Relaxed crystal structures

NaBa2AlO4 (P213), relaxed in r2SCAN:
{"group": "P2_13", "cell": {"a": 8.084}, "sites": [["Al", "4a", -0.0113, -0.0113, -0.0113], ["Ba", "4a", 0.2906, 0.2906, 0.2906], ["Ba", "4a", 0.5514, 0.5514, 0.5514], ["Na", "4a", 0.7838, 0.7838, 0.7838], ["O", "4a", 0.112, 0.112, 0.112], ["O", "12b", 0.0449, 0.0034, -0.2248]]}

NaBa2AlO4 (P213), relaxed in r2SCAN:
{"group": "P2_13", "cell": {"a": 8.201}, "sites": [["Al", "4a", -0.0207, -0.0207, -0.0207], ["Ba", "4a", 0.2745, 0.2745, 0.2745], ["Na", "4a", 0.4984, 0.4984, 0.4984], ["Ba", "4a", 0.7472, 0.7472, 0.7472], ["O", "4a", 0.1011, 0.1011, 0.1011], ["O", "12b", 0.0331, -0.0042, -0.2296]]}

KBa2AlO4 (P213), relaxed in r2SCAN:
{"group": "P2_13", "cell": {"a": 8.273}, "sites": [["Al", "4a", -0.012, -0.012, -0.012], ["Ba", "4a", 0.2802, 0.2802, 0.2802], ["K", "4a", 0.5308, 0.5308, 0.5308], ["Ba", "4a", 0.7601, 0.7601, 0.7601], ["O", "4a", 0.1086, 0.1086, 0.1086], ["O", "12b", 0.0371, 0.0055, -0.2206]]}

LiBaBO3 (P213), relaxed in r2SCAN:
{"group": "P2_13", "cell": {"a": 6.827}, "sites": [["Ba", "4a", 0.1125, 0.1125, 0.1125], ["Li", "4a", 0.843, 0.843, 0.843], ["B", "4a", 0.4197, 0.4197, 0.4197], ["O", "12b", 0.4367, 0.2704, 0.5552]]}

CsBa2AlO4 (P213), relaxed in r2SCAN:
{"group": "P2_13", "cell": {"a": 8.461}, "sites": [["Al", "4a", -0.0014, -0.0014, -0.0014], ["Ba", "4a", 0.2824, 0.2824, 0.2824], ["Cs", "4a", 0.5442, 0.5442, 0.5442], ["Ba", "4a", 0.7757, 0.7757, 0.7757], ["O", "4a", 0.1166, 0.1166, 0.1166], ["O", "12b", 0.0334, 0.0291, -0.2076]]}

KBa2AlO4 (Pnma), relaxed in r2SCAN:
{"group": "Pnma", "cell": {"a": 7.923, "b": 8.798, "c": 7.955}, "sites": [["K", "4c", 0.1929, 0.25, 0.0501], ["Ba", "8d", 0.0342, 0.5323, 0.2671], ["Al", "4c", 0.224, 0.25, 0.506], ["O", "4c", 0.0156, 0.25, 0.4262], ["O", "4c", 0.2124, 0.25, 0.7304], ["O", "8d", 0.1802, 0.5749, 0.9533]]}

Ba3ZnO4 (I-43d), relaxed in r2SCAN:
{"group": "I-43d", "cell": {"a": 13.636}, "sites": [["Zn", "16c", 0.0085, 0.0085, 0.0085], ["O", "16c", 0.0913, 0.0913, 0.0913], ["O", "48e", 0.0424, -0.1357, 0.0162], ["Ba", "48e", 0.1195, 0.2848, 0.0588]]}

LiBa2GaO4 (P3221), relaxed in r2SCAN:
{"group": "P3_221", "cell": {"a": 5.84, "c": 13.316}, "sites": [["Li", "3a", 0.4257, 0, "2/3"], ["Ga", "3b", 0.4302, 0, "1/6"], ["Ba", "6c", 0.3408, -0.0157, 0.4172], ["O", "6c", 0.4133, 0.2735, 0.1053], ["O", "6c", 0.4473, 0.3038, 0.5979]]}

Ba3MgZn2O6 (P3112), relaxed in r2SCAN:
{"group": "P3_112", "cell": {"a": 10.193, "c": 6.739}, "sites": [["Mg", "3a", 0.1406, -0.1406, "1/3"], ["Zn", "3a", 0.4713, -0.4713, "1/3"], ["Zn", "3a", 0.8075, -0.8075, "1/3"], ["Ba", "3b", 0.1155, -0.1155, "5/6"], ["Ba", "3b", 0.4498, -0.4498, "5/6"], ["Ba", "3b", 0.7806, -0.7806, "5/6"], ["O", "6c", 0.239, 0.0555, 0.2082], ["O", "6c", 0.5761, 0.7224, 0.2041], ["O", "6c", 0.908, 0.3901, 0.2088]]}
